Relaxed structures from a DFT study of the asymmetric 70.5° tilt grain boundary about [110], (0 0 1)/(-2 2 1) in CsCl-type NiAl

They can include metastable forms and reference structures, such as a clean host or a free molecule. Learned potentials proposed many of the starting structures, and made any amorphous part.

A form of the boundary (93 Al and 93 Ni atoms), relaxed in r2SCAN:
186
Lattice="8.5913 0 0.0006 0 8.5913 0.0036 1.8228 3.8707 30.2432" pbc="T T T"
Al 1.446 4.3 0.009
Al 4.296 4.296 0
Al 1.439 7.17 0.015
Al 4.299 7.18 0.003
Al 7.152 7.173 0.002
Ni 5.738 2.842 1.44
Ni 8.59 2.847 1.381
Ni 2.876 5.725 1.442
Ni 5.729 5.724 1.425
Ni 8.58 5.722 1.415
Ni 5.729 8.612 1.441
Ni 2.854 2.848 1.459
Ni 2.854 8.61 1.466
Ni 8.598 8.621 1.451
Al 1.4 4.288 2.846
Al 4.316 4.297 2.836
Al 7.188 4.259 2.844
Al 1.444 7.141 2.839
Al 7.134 7.175 2.826
Al 4.306 1.41 2.866
Al 1.384 1.48 2.93
Al 7.182 1.461 2.897
Al 4.303 7.172 2.87
Ni 8.503 5.81 4.241
Ni 2.92 2.899 4.251
Ni 5.679 2.875 4.271
Ni 2.935 5.671 4.288
Ni 5.752 5.722 4.263
Ni 8.572 8.519 4.268
Ni 2.82 8.61 4.273
Ni 5.795 8.553 4.357
Al 1.311 4.283 5.528
Al 4.263 1.44 5.65
Al 7.216 4.221 5.563
Al 1.446 7.11 5.603
Al 7.251 1.413 5.692
Al 4.335 7.112 5.718
Al 1.35 1.315 5.869
Al 4.425 4.344 5.89
Al 7.17 7.126 5.964
Ni 2.686 3.016 6.817
Ni 5.909 2.74 7.143
Ni 8.546 2.968 7.106
Ni 2.738 5.73 7.051
Ni 5.625 8.696 7.091
Ni 8.695 5.601 7.156
Ni 2.959 8.405 7.162
Al 6.639 4.807 8.075
Al 0.891 7.664 8.09
Al 3.963 1.754 8.22
Ni 1.426 1.468 8.508
Ni 4.242 4.275 8.487
Ni 7.09 7.208 8.522
Al 4.621 6.781 8.579
Al 7.517 9.682 8.596
Al 1.749 3.956 8.754
Ni 8.103 3.33 9.506
Ni 2.387 6.194 9.464
Ni 5.33 8.964 9.533
Al 8.543 5.757 9.832
Al 5.719 2.877 9.857
Al 2.834 8.582 9.857
Ni 6.103 5.308 10.33
Ni 8.992 8.198 10.341
Ni 3.285 2.425 10.399
Al 0.922 1.944 10.834
Al 3.768 4.79 10.821
Al 6.677 7.626 10.882
Ni 7.13 1.452 11.27
Ni 1.375 4.34 11.279
Ni 4.265 7.167 11.262
Al 7.571 3.865 11.783
Al 1.854 6.731 11.766
Al 4.73 9.572 11.788
Ni 5.19 3.376 12.253
Ni 8.081 6.231 12.278
Ni 2.338 9.112 12.252
Al 5.68 5.756 12.74
Al 8.549 8.629 12.741
Al 2.81 2.904 12.752
Ni 9.009 2.433 13.205
Ni 3.282 5.299 13.19
Ni 6.159 8.15 13.224
Al 6.636 1.942 13.677
Al 0.912 4.806 13.689
Al 3.776 7.669 13.672
Ni 7.116 4.324 14.175
Ni 1.396 7.197 14.163
Ni 4.254 10.05 14.174
Al 4.725 3.855 14.635
Al 1.864 9.584 14.64
Al 7.594 6.714 14.65
Ni 2.343 3.375 15.127
Ni 5.208 6.237 15.121
Ni 8.073 9.1 15.115
Al 8.552 2.891 15.602
Al 2.822 5.761 15.591
Al 5.691 8.62 15.606
Ni 6.162 2.424 16.067
Ni 9.02 5.278 16.078
Ni 3.3 8.151 16.066
Al 6.64 4.806 16.569
Al 9.504 7.669 16.553
Al 3.78 10.532 16.564
Ni 4.257 4.325 17.017
Ni 1.407 10.042 17.037
Ni 7.134 7.175 17.051
Al 1.867 3.846 17.501
Al 4.736 6.719 17.501
Al 7.606 9.57 17.49
Ni 8.078 3.363 17.989
Ni 2.335 6.243 17.964
Ni 5.226 9.099 17.989
Al 5.686 2.902 18.453
Al 8.562 5.744 18.475
Al 2.845 8.61 18.458
Ni 3.286 2.432 18.968
Ni 6.151 5.307 18.98
Ni 9.041 8.134 18.963
Al 3.739 4.849 19.36
Al 6.649 7.685 19.42
Al 9.494 10.531 19.407
Ni 7.131 10.05 19.842
Ni 1.424 4.277 19.901
Ni 4.313 7.167 19.911
Al 7.582 3.893 20.385
Al 1.873 6.718 20.41
Al 4.697 9.598 20.385
Ni 5.086 3.511 20.708
Ni 2.313 9.145 20.736
Ni 8.029 6.28 20.777
Al 8.667 8.519 21.488
Al 2.899 2.793 21.645
Ni 3.326 5.267 21.719
Al 5.795 5.694 21.663
Ni 8.99 11.006 21.733
Ni 6.174 8.2 21.754
Al 6.453 10.721 22.021
Al 9.525 4.81 22.152
Al 3.777 7.668 22.167
Ni 7.457 4.07 23.079
Ni 1.721 6.873 23.086
Ni 1.87 9.507 23.135
Ni 4.507 9.735 23.098
Ni 4.791 3.778 23.15
Ni 7.679 6.745 23.191
Ni 7.73 9.459 23.425
Al 3.246 5.349 24.278
Al 5.991 8.131 24.352
Al 9.066 11.16 24.372
Al 6.081 5.363 24.523
Al 3.165 11.061 24.55
Al 8.97 5.365 24.639
Al 6.153 11.035 24.592
Al 9.105 8.192 24.714
Al 3.2 8.254 24.679
Ni 4.621 3.922 25.884
Ni 7.596 3.865 25.969
Ni 1.844 3.956 25.974
Ni 1.913 6.665 26
Ni 4.664 6.752 25.978
Ni 7.481 6.804 25.953
Ni 4.737 9.599 25.97
Ni 7.496 9.576 25.99
Al 3.234 11.014 27.345
Al 9.032 10.994 27.312
Al 3.282 5.3 27.416
Al 6.114 5.302 27.372
Al 8.972 5.334 27.402
Al 3.228 8.215 27.397
Al 6.1 8.178 27.405
Al 9.016 8.187 27.395
Al 6.11 11.065 27.376
Ni 1.818 3.854 28.79
Ni 4.687 3.863 28.801
Ni 7.563 3.865 28.775
Ni 7.54 6.749 28.799
Ni 1.836 6.753 28.826
Ni 4.687 6.751 28.816
Ni 4.678 9.632 28.802
Ni 7.562 9.626 28.783
Ni 1.826 9.628 28.861
Al 3.264 5.302 30.239
Al 6.117 5.295 30.238
Al 8.977 5.304 30.226
Al 8.97 8.175 30.232

A form of the boundary (96 Al and 96 Ni atoms), relaxed in r2SCAN:
192
Lattice="8.5913 0 0.0033 0 8.5913 -0.0062 -0.0711 0.0656 31.1877" pbc="T T T"
Al 2.886 1.409 0.002
Al 0 4.296 0
Al 2.868 4.296 0.005
Al 0.009 7.149 0.006
Al 2.864 7.159 0.012
Al 5.718 7.159 -0.002
Ni 1.423 0.011 1.427
Ni 1.433 2.866 1.44
Ni 4.306 2.863 1.428
Ni 7.149 2.873 1.432
Ni 7.156 5.723 1.419
Ni 7.154 8.586 1.429
Ni 1.438 5.713 1.463
Ni 4.295 5.727 1.462
Ni 4.312 8.59 1.451
Al 2.874 1.417 2.849
Al 8.565 1.449 2.838
Al 5.738 1.447 2.864
Al 2.873 4.28 2.872
Al 5.743 4.289 2.872
Al 8.57 4.293 2.867
Al 5.743 7.149 2.867
Al 0.009 7.15 2.852
Al 2.846 7.184 2.86
Ni 1.321 0.089 4.275
Ni 1.411 2.844 4.26
Ni 4.293 2.866 4.286
Ni 1.446 5.665 4.296
Ni 4.279 5.741 4.265
Ni 7.161 5.757 4.299
Ni 4.384 8.569 4.297
Ni 7.173 8.595 4.279
Ni 7.201 2.824 4.364
Al 2.867 1.403 5.606
Al 2.792 7.246 5.596
Al 5.771 1.394 5.741
Al 0.03 4.263 5.739
Al 5.714 4.335 5.658
Al 0.007 7.17 5.674
Al 2.797 4.153 5.862
Al 5.828 7.199 5.901
Al 0.022 1.432 5.973
Ni 4.109 5.844 6.825
Ni 1.429 5.816 7.04
Ni 4.171 0.049 7.078
Ni 7.051 2.986 7.111
Ni 4.396 2.717 7.164
Ni 1.503 8.463 7.232
Ni 7.397 5.657 7.255
Al 2.355 1.939 8.105
Al 5.425 4.629 8.237
Al 7.997 7.77 8.268
Ni 8.551 1.529 8.518
Ni 2.858 4.351 8.516
Ni 5.653 7.141 8.478
Al 6.058 1.085 8.585
Al 0.368 3.963 8.592
Al 3.193 6.848 8.739
Ni 0.958 6.201 9.42
Ni 3.864 0.469 9.498
Ni 6.788 3.23 9.562
Al 1.398 0.045 9.858
Al 4.272 2.876 9.862
Al 7.161 5.768 9.888
Ni 1.82 2.482 10.345
Ni 4.734 5.332 10.404
Al 2.358 4.827 10.823
Al 5.317 7.691 10.806
Al 8.088 1.803 10.863
Ni 5.667 1.491 11.32
Ni -0.018 4.309 11.255
Ni 2.835 7.213 11.256
Al 0.418 6.746 11.727
Al 3.296 1.007 11.772
Al 6.172 3.854 11.792
Ni 3.773 3.392 12.24
Ni 0.958 0.514 12.313
Ni 6.629 6.215 12.291
Al 1.393 2.904 12.739
Al 7.138 8.602 12.707
Al 4.248 5.776 12.752
Ni 7.598 2.392 13.216
Ni 1.861 5.286 13.183
Ni 4.755 8.163 13.175
Al 5.21 1.946 13.683
Al 8.09 4.787 13.67
Al 2.373 7.651 13.682
Ni -0.032 7.174 14.126
Ni 2.824 1.448 14.155
Ni 5.709 4.335 14.16
Al 3.303 3.851 14.635
Al 6.171 6.716 14.649
Al 0.443 0.973 14.664
Ni 6.65 0.509 15.112
Ni 0.911 3.355 15.125
Ni 3.801 6.228 15.145
Al 7.125 2.887 15.605
Al 1.407 5.747 15.582
Al 4.266 8.613 15.588
Ni 4.731 2.406 16.042
Ni 7.621 5.279 16.063
Ni 1.882 8.125 16.076
Al 2.361 1.919 16.539
Al 8.089 7.661 16.524
Al 5.229 4.783 16.553
Ni 2.823 4.299 17.027
Ni 5.708 7.187 17.033
Ni -0.027 1.46 17.058
Al 6.159 0.984 17.505
Al 0.442 3.848 17.518
Al 3.322 6.688 17.504
Ni 3.777 0.471 18.013
Ni 6.671 3.348 18.005
Ni 0.934 6.243 17.972
Al 4.284 2.858 18.436
Al 7.139 5.731 18.448
Al 1.394 8.623 18.474
Ni 1.903 2.42 18.896
Ni 4.759 5.242 18.948
Ni 7.574 8.12 18.875
Al 2.36 4.78 19.396
Al 5.237 7.627 19.416
Al 8.114 1.888 19.461
Ni 5.698 1.422 19.931
Ni -0.041 4.325 19.93
Ni 2.865 7.143 19.868
Al 0.444 6.831 20.324
Al 3.215 0.943 20.382
Al 6.174 3.808 20.365
Ni 3.798 3.302 20.784
Ni 6.713 6.153 20.842
Al 1.371 2.866 21.299
Al 4.26 5.759 21.326
Al 7.135 8.589 21.329
Ni 1.744 5.404 21.626
Ni 4.669 8.165 21.69
Ni 7.574 2.433 21.768
Al 5.339 1.787 22.449
Al 8.164 4.671 22.596
Al 2.474 7.549 22.603
Ni 2.879 1.493 22.709
Ni 5.675 4.283 22.671
Ni -0.018 7.106 22.67
Al 0.535 0.864 22.92
Al 3.107 4.005 22.95
Al 6.177 6.695 23.083
Ni 1.135 2.978 23.932
Ni 7.029 0.171 23.956
Ni 4.136 5.917 24.023
Ni 7.103 2.818 24.147
Ni 1.481 5.648 24.077
Ni 4.361 8.585 24.11
Ni 4.423 2.791 24.362
Al 8.51 7.202 25.215
Al 2.704 1.435 25.287
Al 5.735 4.481 25.326
Al 8.502 4.371 25.449
Al 2.761 7.24 25.447
Al 8.525 1.464 25.514
Al 2.818 4.299 25.529
Al 5.74 1.388 25.591
Al 5.665 7.231 25.582
Ni 1.331 5.81 26.824
Ni 4.148 0.065 26.891
Ni 1.371 2.877 26.889
Ni 4.253 2.893 26.923
Ni 7.086 2.969 26.892
Ni 4.239 5.768 26.901
Ni 7.121 5.791 26.928
Ni 7.212 8.545 26.913
Ni 1.359 8.63 26.903
Al 2.79 1.486 28.32
Al 5.686 1.451 28.328
Al 8.523 1.484 28.336
Al -0.038 4.341 28.321
Al 2.789 4.345 28.315
Al 5.659 4.355 28.316
Al -0.033 7.186 28.35
Al 2.794 7.187 28.323
Al 5.658 7.218 28.338
Ni 4.237 2.907 29.726
Ni 7.094 2.921 29.724
Ni 7.099 5.768 29.748
Ni 4.22 8.636 29.731
Ni 1.376 2.911 29.769
Ni 1.383 5.762 29.756
Ni 4.226 5.771 29.759
Ni 1.379 8.639 29.752
Ni 7.11 8.624 29.76
Al -0.069 1.485 31.178
Al 5.668 1.475 31.176
Al 5.664 4.338 31.183

A form of the boundary (93 Al and 93 Ni atoms), relaxed in r2SCAN:
186
Lattice="8.5913 0 0.0007 0 8.5913 0.0031 1.8528 3.8798 30.2484" pbc="T T T"
Al 1.452 4.304 0.001
Al 4.296 4.296 0
Al 1.441 7.164 0.014
Al 4.289 7.164 0.012
Al 7.158 7.161 0.012
Ni 2.856 2.853 1.443
Ni 5.74 2.856 1.441
Ni 8.585 2.864 1.379
Ni 2.864 5.709 1.446
Ni 5.726 5.724 1.445
Ni 8.595 5.708 1.422
Ni 2.845 8.622 1.447
Ni 5.742 8.602 1.445
Ni 8.595 8.615 1.439
Al 4.309 1.409 2.841
Al 4.308 4.294 2.844
Al 1.456 7.147 2.835
Al 7.16 7.149 2.838
Al 1.366 1.5 2.902
Al 7.19 1.475 2.88
Al 1.392 4.265 2.876
Al 7.188 4.266 2.873
Al 4.279 7.177 2.857
Ni 8.594 8.54 4.249
Ni 2.913 2.861 4.254
Ni 5.676 2.878 4.271
Ni 2.882 5.619 4.292
Ni 5.728 5.73 4.26
Ni 8.576 5.782 4.256
Ni 5.839 8.574 4.292
Ni 2.752 8.701 4.258
Al 4.311 1.395 5.602
Al 7.183 4.278 5.613
Al 1.467 7.141 5.6
Al 4.233 7.223 5.58
Al 7.276 1.442 5.675
Al 1.42 4.185 5.671
Al 1.432 1.435 5.936
Al 4.234 4.173 5.889
Al 7.283 7.216 5.887
Ni 5.589 5.864 6.824
Ni 5.847 2.688 7.129
Ni 8.496 2.961 7.137
Ni 8.773 5.607 7.14
Ni 2.822 5.826 7.059
Ni 5.633 8.635 7.056
Ni 2.962 8.495 7.163
Al 3.782 1.947 8.095
Al 0.92 7.676 8.094
Al 6.854 4.601 8.218
Ni 1.375 1.49 8.542
Ni 4.304 4.335 8.493
Ni 7.122 7.151 8.491
Al 1.801 3.957 8.59
Al 7.5 9.657 8.59
Al 4.623 6.835 8.728
Ni 2.395 6.192 9.471
Ni 5.267 9.063 9.469
Ni 8.211 3.247 9.572
Al 2.833 8.626 9.833
Al 5.715 2.86 9.86
Al 8.598 5.743 9.86
Ni 3.286 2.474 10.347
Ni 8.985 8.173 10.346
Ni 6.164 5.294 10.39
Al 3.801 4.813 10.826
Al 6.648 7.659 10.824
Al 0.969 1.9 10.894
Ni 7.141 1.446 11.272
Ni 1.423 4.319 11.275
Ni 4.256 7.205 11.265
Al 7.605 3.856 11.802
Al 1.864 6.727 11.772
Al 4.735 9.597 11.772
Ni 5.212 3.39 12.256
Ni 8.072 6.25 12.257
Ni 2.372 9.09 12.276
Al 2.838 2.901 12.747
Al 5.687 5.775 12.747
Al 8.562 8.625 12.747
Ni 9.035 2.427 13.232
Ni 3.292 5.294 13.198
Ni 6.169 8.171 13.197
Al 6.653 1.949 13.68
Al 0.922 4.81 13.68
Al 3.795 7.669 13.685
Ni 7.127 4.337 14.174
Ni 1.404 7.185 14.173
Ni 4.279 10.059 14.173
Al 4.738 3.86 14.645
Al 7.604 6.726 14.645
Al 1.887 9.578 14.643
Ni 2.356 3.374 15.124
Ni 5.223 6.241 15.123
Ni 8.091 9.108 15.123
Al 8.56 2.904 15.604
Al 2.843 5.756 15.602
Al 5.708 8.622 15.602
Ni 6.167 2.423 16.074
Ni 9.043 5.297 16.074
Ni 3.32 8.145 16.073
Al 6.652 4.813 16.562
Al 9.524 7.672 16.566
Al 3.794 10.532 16.567
Ni 4.277 4.311 17.05
Ni 7.155 7.188 17.049
Ni 1.411 10.055 17.015
Al 1.885 3.857 17.5
Al 4.76 6.707 17.499
Al 7.609 9.581 17.5
Ni 8.075 3.391 17.971
Ni 2.375 6.232 17.99
Ni 5.234 9.092 17.991
Al 2.842 8.625 18.444
Al 5.712 2.885 18.475
Al 8.582 5.755 18.475
Ni 3.306 2.444 18.972
Ni 6.19 5.277 18.982
Ni 9.023 8.162 18.972
Al 3.799 4.823 19.423
Al 6.646 7.669 19.421
Al 9.477 10.582 19.353
Ni 1.462 4.309 19.901
Ni 4.283 7.187 19.857
Ni 7.161 10.008 19.9
Al 7.614 3.856 20.414
Al 1.849 6.739 20.387
Al 4.731 9.621 20.387
Ni 2.236 9.235 20.675
Ni 5.18 3.419 20.777
Ni 8.052 6.29 20.776
Al 5.824 5.647 21.518
Al 2.946 2.825 21.657
Al 8.646 8.525 21.657
Ni 9.071 10.992 21.705
Ni 3.325 5.331 21.756
Ni 6.142 8.147 21.754
Al 3.593 7.881 22.029
Al 9.527 4.806 22.152
Al 6.665 10.535 22.151
Ni 7.485 3.987 23.084
Ni 1.674 6.875 23.107
Ni 1.951 9.521 23.11
Ni 4.6 9.794 23.118
Ni 4.814 3.847 23.191
Ni 7.625 6.656 23.188
Ni 4.858 6.618 23.423
Al 9.015 11.047 24.311
Al 3.164 5.266 24.36
Al 6.212 8.309 24.358
Al 8.98 5.341 24.646
Al 3.263 8.204 24.634
Al 9.027 8.297 24.576
Al 3.171 11.04 24.572
Al 6.136 11.087 24.644
Al 6.214 5.259 24.667
Ni 7.694 3.781 25.989
Ni 1.853 3.942 25.998
Ni 4.608 3.908 25.955
Ni 1.87 6.7 25.991
Ni 4.718 6.752 25.986
Ni 7.565 6.863 25.955
Ni 4.771 9.604 25.976
Ni 7.533 9.621 25.993
Al 9.081 10.982 27.345
Al 3.287 5.333 27.409
Al 6.167 5.305 27.389
Al 8.991 5.335 27.412
Al 3.259 8.216 27.374
Al 6.139 8.188 27.403
Al 9.054 8.217 27.37
Al 3.257 11.007 27.367
Al 6.137 11.073 27.406
Ni 1.851 3.867 28.808
Ni 4.704 3.88 28.802
Ni 7.602 3.86 28.8
Ni 1.852 6.774 28.824
Ni 4.721 6.758 28.802
Ni 7.582 6.773 28.801
Ni 4.706 9.626 28.806
Ni 7.591 9.629 28.804
Ni 1.862 9.618 28.868
Al 3.289 5.321 30.235
Al 6.157 5.318 30.235
Al 9.006 5.318 30.232
Al 8.994 8.178 30.246

A form of the boundary (96 Al and 96 Ni atoms), relaxed in r2SCAN:
192
Lattice="8.5913 0 -0.0028 0 8.5913 0.0036 -0.2016 0.1919 31.1331" pbc="T T T"
Al 2.864 1.443 0
Al 0 4.296 0
Al 2.861 4.308 0.002
Al 5.72 4.296 -0.002
Al 0.009 7.149 0.007
Al 2.865 7.162 0.011
Al 5.717 7.162 0
Ni 1.422 0.015 1.418
Ni 1.437 2.867 1.437
Ni 4.305 2.86 1.431
Ni 7.146 2.871 1.427
Ni 7.154 5.722 1.424
Ni 7.155 8.588 1.434
Ni 1.44 5.708 1.457
Ni 4.295 5.73 1.46
Ni 4.313 8.589 1.458
Al 8.568 1.458 2.841
Al 0.011 7.148 2.849
Al 2.874 1.421 2.852
Al 5.739 1.448 2.869
Al 2.879 4.278 2.87
Al 5.738 4.286 2.875
Al 8.569 4.287 2.862
Al 5.745 7.146 2.873
Al 2.842 7.182 2.856
Ni 1.324 0.101 4.272
Ni 1.419 2.861 4.274
Ni 4.288 2.868 4.297
Ni 1.448 5.645 4.275
Ni 4.268 5.746 4.274
Ni 7.162 5.732 4.299
Ni 4.378 8.563 4.296
Ni 7.182 8.601 4.275
Ni 7.202 2.831 4.372
Al 2.871 1.41 5.612
Al 0.026 7.145 5.631
Al 2.762 7.238 5.585
Al 5.776 1.387 5.737
Al 5.689 4.332 5.663
Al 0.046 4.264 5.758
Al 2.812 4.193 5.899
Al 5.854 7.205 5.883
Al 0.017 1.424 5.979
Ni 4.114 5.933 6.851
Ni 4.194 8.615 7.044
Ni 7.035 2.976 7.102
Ni 1.385 5.867 7.131
Ni 4.392 2.658 7.195
Ni 7.336 5.614 7.228
Ni 1.548 8.498 7.24
Al 2.262 2.024 8.071
Al 8.085 7.68 8.126
Al 5.362 4.638 8.226
Ni 8.493 1.52 8.537
Ni 2.867 4.355 8.472
Ni 5.655 7.177 8.501
Al 6.027 1.097 8.603
Al 0.362 4.051 8.619
Al 3.073 6.844 8.761
Ni 3.743 0.508 9.412
Ni 6.771 3.31 9.52
Al 1.341 0.107 9.849
Al 4.223 2.902 9.843
Al 7.109 5.794 9.863
Ni 1.772 2.585 10.322
Ni 7.466 8.252 10.329
Ni 4.606 5.379 10.369
Al 2.216 4.949 10.718
Al 5.134 7.728 10.803
Al 8.06 1.963 10.886
Ni 5.65 1.501 11.223
Ni 8.484 4.371 11.287
Ni 2.763 7.29 11.279
Al 3.234 1.086 11.737
Al 0.363 6.788 11.685
Al 6.081 3.914 11.758
Ni 0.87 0.542 12.25
Ni 3.678 3.481 12.19
Ni 6.576 6.306 12.214
Al 7.051 0.1 12.719
Al 1.329 2.962 12.72
Al 4.182 5.839 12.725
Ni 1.774 5.368 13.127
Ni 7.529 2.499 13.219
Ni 4.655 8.233 13.174
Al 5.131 2.027 13.628
Al 8.002 4.88 13.656
Al 2.286 7.732 13.67
Ni 2.757 1.531 14.133
Ni 5.62 4.406 14.149
Ni 8.49 7.253 14.119
Al 0.374 1.048 14.627
Al 3.227 3.927 14.597
Al 6.1 6.792 14.612
Ni 6.563 0.598 15.069
Ni 0.844 3.438 15.092
Ni 3.722 6.301 15.107
Al 1.332 5.824 15.544
Al 4.19 0.103 15.566
Al 7.048 2.972 15.589
Ni 4.658 2.495 16.026
Ni 7.536 5.358 16.041
Ni 1.816 8.199 16.064
Al 2.28 2.005 16.521
Al 5.153 4.87 16.536
Al 8.006 7.748 16.506
Ni -0.111 1.543 17.014
Ni 2.76 4.39 16.984
Ni 5.623 7.265 17
Al 6.093 1.064 17.463
Al 0.378 3.917 17.477
Al 3.249 6.769 17.505
Ni 0.851 6.297 17.914
Ni 3.725 0.563 17.959
Ni 6.606 3.428 18.006
Al 4.198 2.957 18.408
Al 7.051 5.834 18.413
Al 1.329 8.697 18.414
Ni 1.803 2.49 18.919
Ni 4.702 5.316 18.943
Ni 7.51 8.255 18.883
Al 8.017 2.008 19.448
Al 2.299 4.883 19.375
Al 5.146 7.71 19.396
Ni -0.104 4.425 19.846
Ni 5.617 1.506 19.854
Ni 2.73 7.296 19.91
Al 0.32 6.833 20.247
Al 3.245 1.068 20.33
Al 6.164 3.847 20.415
Ni 0.913 0.545 20.804
Ni 3.773 3.418 20.764
Ni 6.608 6.211 20.811
Al 1.27 3.002 21.27
Al 4.156 5.894 21.29
Al 7.038 8.689 21.284
Ni 1.608 5.486 21.613
Ni 4.637 8.289 21.721
Al 5.306 1.953 22.372
Al 8.018 4.745 22.514
Al 2.353 7.7 22.53
Ni 2.725 1.619 22.632
Ni -0.113 7.276 22.596
Ni 5.512 4.441 22.661
Al 3.018 4.158 22.907
Al 0.295 1.117 23.007
Al 6.117 6.772 23.062
Ni 6.832 0.298 23.893
Ni 1.044 3.183 23.905
Ni 3.988 6.138 23.938
Ni 6.995 2.93 24.002
Ni 1.345 5.821 24.031
Ni 4.185 0.181 24.089
Ni 4.266 2.864 24.282
Al 2.526 1.591 25.25
Al 5.568 4.603 25.234
Al 8.363 7.372 25.154
Al 8.333 4.532 25.375
Al 2.604 7.409 25.396
Al 5.618 1.558 25.548
Al 8.354 1.651 25.502
Al 2.691 4.465 25.47
Al 5.509 7.387 25.521
Ni 4.002 0.233 26.837
Ni 1.218 3.064 26.834
Ni 4.092 5.929 26.836
Ni 1.177 5.965 26.76
Ni 1.198 0.195 26.858
Ni 4.112 3.051 26.859
Ni 6.932 3.152 26.858
Ni 6.96 5.935 26.859
Ni 7.055 8.695 26.861
Al 5.538 1.614 28.277
Al 8.369 1.649 28.284
Al 2.635 1.651 28.26
Al 2.642 4.51 28.258
Al 5.501 4.519 28.263
Al 8.402 4.51 28.269
Al 2.641 7.348 28.264
Al 8.403 7.338 28.289
Al 5.506 7.376 28.281
Ni 1.225 0.209 29.698
Ni 4.067 0.207 29.675
Ni 6.958 0.19 29.711
Ni 1.225 3.074 29.709
Ni 4.085 3.067 29.673
Ni 6.94 3.088 29.676
Ni 1.233 5.925 29.706
Ni 4.074 5.936 29.702
Ni 6.942 5.929 29.696
Al 5.515 1.634 31.122
Al 8.371 1.647 31.126
